Relaxed structures: I41/amd BaCu2O2(101) on P63/mmc BN(0001)

2 cells of BaCu2O2(101) on 12 of BN(0001), with [1-1-1] along [5-4-10]; the film is strained by +3.7% and −4.4% in the plane and −0.5% along its normal. The learned potential PET-MAD placed the film on the substrate, for up to three pairs of terminations. DFT then relaxed up to 6 Å on each side of the interface, with the rest of the substrate held and the rest of the film rigid, and the same atoms of each slab alone.

The interface (72 B, 16 Ba, 32 Cu, 72 N and 32 O atoms), relaxed in r2SCAN+rVV10:
224
Lattice="-1.2511 6.5011 0 -10.0092 0 0 0 0 51.84" pbc="T T F"
N -8.742 0.723 6.774
N -6.239 0.723 6.774
N -3.737 0.723 6.774
N -1.235 0.723 6.774
B -9.992 1.445 6.775
B -7.49 1.445 6.775
B -4.988 1.445 6.775
B -2.486 1.445 6.775
N -9.993 2.89 6.774
N -7.49 2.89 6.774
N -4.988 2.89 6.774
N -2.486 2.89 6.774
B -8.741 3.612 6.775
B -6.239 3.612 6.775
B -3.737 3.612 6.775
B -1.234 3.612 6.775
N -8.742 5.057 6.774
N -6.239 5.057 6.774
N -3.737 5.057 6.774
N -1.235 5.057 6.774
B -9.992 5.779 6.775
B -7.49 5.779 6.775
B -4.988 5.779 6.775
B -2.486 5.779 6.775
B -8.768 0.713 10.098
B -6.265 0.713 10.098
B -3.763 0.713 10.098
B -1.261 0.713 10.098
N -10.019 1.436 10.098
N -7.517 1.436 10.098
N -5.014 1.436 10.098
N -2.512 1.436 10.098
B -10.019 2.88 10.098
B -7.516 2.88 10.098
B -5.014 2.88 10.098
B -2.512 2.88 10.098
N -8.768 3.603 10.098
N -6.266 3.603 10.098
N -3.763 3.603 10.098
N -1.261 3.603 10.098
B -8.768 5.047 10.098
B -6.265 5.047 10.098
B -3.763 5.047 10.098
B -1.261 5.047 10.098
N -10.019 5.77 10.098
N -7.517 5.77 10.098
N -5.014 5.77 10.098
N -2.512 5.77 10.098
N -8.758 0.722 13.466
N -6.256 0.722 13.466
N -3.753 0.722 13.466
N -1.251 0.722 13.466
B -10.009 1.445 13.466
B -7.507 1.445 13.466
B -5.005 1.445 13.466
B -2.502 1.445 13.466
N -10.009 2.889 13.466
N -7.507 2.889 13.466
N -5.005 2.889 13.466
N -2.502 2.889 13.466
B -8.758 3.612 13.466
B -6.256 3.612 13.466
B -3.753 3.612 13.466
B -1.251 3.612 13.466
N -8.758 5.056 13.466
N -6.256 5.056 13.466
N -3.753 5.056 13.466
N -1.251 5.056 13.466
B -10.009 5.779 13.466
B -7.507 5.779 13.466
B -5.005 5.779 13.466
B -2.502 5.779 13.466
B -8.758 0.722 16.702
B -6.256 0.722 16.702
B -3.753 0.722 16.702
B -1.251 0.722 16.702
N -10.009 1.445 16.702
N -7.507 1.445 16.702
N -5.005 1.445 16.702
N -2.502 1.445 16.702
B -10.009 2.889 16.702
B -7.507 2.889 16.702
B -5.005 2.889 16.702
B -2.502 2.889 16.702
N -8.758 3.612 16.702
N -6.256 3.612 16.702
N -3.753 3.612 16.702
N -1.251 3.612 16.702
B -8.758 5.056 16.702
B -6.256 5.056 16.702
B -3.753 5.056 16.702
B -1.251 5.056 16.702
N -10.009 5.779 16.702
N -7.507 5.779 16.702
N -5.005 5.779 16.702
N -2.502 5.779 16.702
N -8.79 0.7 20.011
N -6.287 0.699 20.011
N -3.785 0.7 20.015
N -1.282 0.699 20.018
B -10.04 1.422 20.013
B -7.538 1.422 20.011
B -5.036 1.422 20.014
B -2.534 1.422 20.017
N -10.041 2.866 20.012
N -7.538 2.867 20.007
N -5.036 2.866 20.014
N -2.534 2.867 20.019
B -8.79 3.589 20.011
B -6.287 3.589 20.011
B -3.785 3.589 20.017
B -1.282 3.589 20.015
N -8.79 5.034 20.009
N -6.287 5.034 20.014
N -3.785 5.034 20.018
N -1.282 5.034 20.016
B -10.04 5.756 20.013
B -7.539 5.756 20.01
B -5.036 5.756 20.015
B -2.534 5.755 20.017
B -6.337 0.676 23.316
B -1.331 0.668 23.333
N -7.587 1.392 23.333
N -5.086 1.393 23.33
N -2.58 1.396 23.339
B -10.082 2.842 23.327
B -7.592 2.837 23.319
B -5.085 2.836 23.34
B -2.586 2.84 23.318
N -8.837 3.56 23.267
N -6.336 3.561 23.318
N -3.835 3.561 23.339
B -8.845 5 23.315
B -6.333 5.002 23.281
B -3.834 5.007 23.347
N -10.09 5.728 23.332
N -7.587 5.727 23.317
N -5.087 5.727 23.33
N -2.583 5.728 23.347
B -8.836 0.669 23.35
B -3.835 0.673 23.362
N -10.091 1.395 23.36
N -1.332 3.559 23.351
B -1.33 5.008 23.353
Ba -1.585 2.164 26.437
Ba -6.881 5.583 26.424
O -3.699 0.738 26.548
O -9.263 3.9 26.454
Cu -8.232 2.472 26.986
O -0.238 0.57 27.909
O -5.896 3.788 27.947
Cu -8.459 0.382 28.142
Cu -6.224 2.012 28.17
Cu -4.114 3.652 28.242
Cu -1.85 5.314 28.212
Cu -3.607 0.608 28.338
Cu -9.404 4.085 28.303
O -6.69 0.292 28.572
O -2.333 3.599 28.598
Ba -1.143 1.868 30.141
O -9.097 3.664 30.107
O -3.422 0.341 30.15
Ba -6.781 5.08 30.16
Cu -4.402 1.739 30.788
Cu -10.054 5.05 30.78
Ba -7.669 1.668 31.288
Ba -3.277 4.899 31.278
O -5.397 3.157 31.383
O -11.033 6.465 31.392
O -1.992 3.034 32.617
O -7.622 6.285 32.617
Cu -2.458 1.354 33.189
Cu -10.271 2.978 33.189
Cu -5.272 2.974 33.19
Cu -8.088 4.605 33.189
Cu -10.902 6.224 33.19
Cu -5.892 6.229 33.189
O -8.541 2.922 33.764
O -4.163 6.173 33.764
Ba -7.245 1.025 35.048
O -5.142 2.734 35.003
Ba -2.866 4.275 35.048
O -10.772 5.985 35.003
Cu -0.478 0.912 35.654
Cu -6.108 4.163 35.654
Ba -3.721 0.802 36.258
O -1.45 2.338 36.302
Ba -9.351 4.053 36.258
O -7.08 5.589 36.302
O -8.049 2.161 37.543
O -3.67 5.411 37.543
Cu -8.514 0.481 38.115
Cu -6.319 2.105 38.115
Cu -1.319 2.1 38.116
Cu -4.135 3.731 38.115
Cu -6.949 5.351 38.116
Cu -1.94 5.355 38.115
O -4.589 2.049 38.69
O -10.219 5.3 38.69
O -1.189 1.861 39.929
O -6.819 5.112 39.929
Ba -3.292 0.151 39.974
Ba -8.923 3.402 39.974
Cu -6.54 0.035 40.532
Cu -2.168 3.294 40.53
O -3.142 4.718 41.129
O -7.505 1.432 41.168
Ba -5.431 3.213 41.187
Ba -11.055 6.49 41.187
O -4.308 1.598 42.863
O -9.945 4.858 42.868
Cu -7.193 1.014 42.983
Cu -2.955 4.481 42.951
Cu -2.504 1.496 43.073
Cu -10.429 3.112 43.146
Cu -8.139 4.788 43.147
Cu -6.016 6.347 43.096
O -0.716 1.312 43.333
O -6.333 4.567 43.334
Cu -8.379 2.681 44.25
O -2.901 4.427 44.734
O -7.361 1.255 44.813
Ba -5.043 3.041 44.946
Ba -10.998 6.097 44.968

The strained slab of I41/amd BaCu2O2(101) alone (16 Ba, 32 Cu and 32 O atoms), relaxed in r2SCAN+rVV10:
80
Lattice="-1.2511 6.5011 0 -10.0092 0 0 0 0 32" pbc="T T F"
Ba -1.583 2.037 6.728
Ba -6.889 5.475 6.707
O -9.281 3.831 6.822
O -3.707 0.629 6.878
Cu -8.266 2.417 7.4
O -0.275 0.517 8.305
O -5.921 3.749 8.323
Cu -8.487 0.31 8.494
Cu -6.229 1.96 8.509
Cu -1.87 5.245 8.542
Cu -4.13 3.588 8.566
Cu -3.643 0.561 8.671
Cu -9.444 4.059 8.662
O -6.693 0.217 8.806
O -2.331 3.501 8.798
O -3.475 0.345 10.494
Ba -1.197 1.874 10.476
O -9.146 3.665 10.476
Ba -6.828 5.081 10.491
Cu -4.455 1.751 11.114
Cu -10.107 5.059 11.122
Ba -7.726 1.687 11.644
Ba -3.337 4.922 11.641
O -5.443 3.167 11.723
O -11.085 6.474 11.732
O -2.042 3.051 12.958
O -7.673 6.302 12.958
Cu -2.508 1.371 13.53
Cu -10.321 2.995 13.531
Cu -5.322 2.991 13.532
Cu -8.138 4.622 13.53
Cu -10.952 6.242 13.532
Cu -5.942 6.246 13.531
O -8.591 2.94 14.105
O -4.213 6.19 14.105
O -5.192 2.752 15.345
O -10.822 6.002 15.345
Ba -7.295 1.042 15.39
Ba -2.916 4.292 15.39
Cu -0.528 0.929 15.995
Cu -6.158 4.18 15.995
Ba -3.771 0.82 16.6
O -1.5 2.355 16.644
Ba -9.401 4.07 16.6
O -7.13 5.606 16.644
O -8.099 2.178 17.884
O -3.72 5.428 17.884
Cu -8.564 0.498 18.456
Cu -6.369 2.122 18.457
Cu -1.369 2.118 18.457
Cu -4.185 3.748 18.456
Cu -6.999 5.368 18.457
Cu -1.99 5.372 18.457
O -4.639 2.066 19.031
O -10.269 5.317 19.031
Ba -3.343 0.168 20.316
O -1.239 1.878 20.271
Ba -8.973 3.419 20.316
O -6.869 5.129 20.271
Cu -6.59 0.052 20.873
Cu -2.218 3.311 20.872
Ba -9.854 0.006 21.529
O -7.554 1.45 21.51
Ba -5.481 3.23 21.528
O -3.192 4.735 21.47
O -4.358 1.615 23.204
O -9.995 4.875 23.21
Cu -7.243 1.031 23.325
Cu -3.005 4.498 23.292
Cu -2.554 1.513 23.414
Cu -6.066 6.364 23.437
Cu -10.479 3.129 23.487
Cu -8.189 4.805 23.488
O -0.766 1.329 23.675
O -6.384 4.584 23.676
Cu -8.429 2.698 24.592
O -2.951 4.444 25.076
O -7.411 1.272 25.154
Ba -5.093 3.058 25.287
Ba -11.048 6.114 25.31
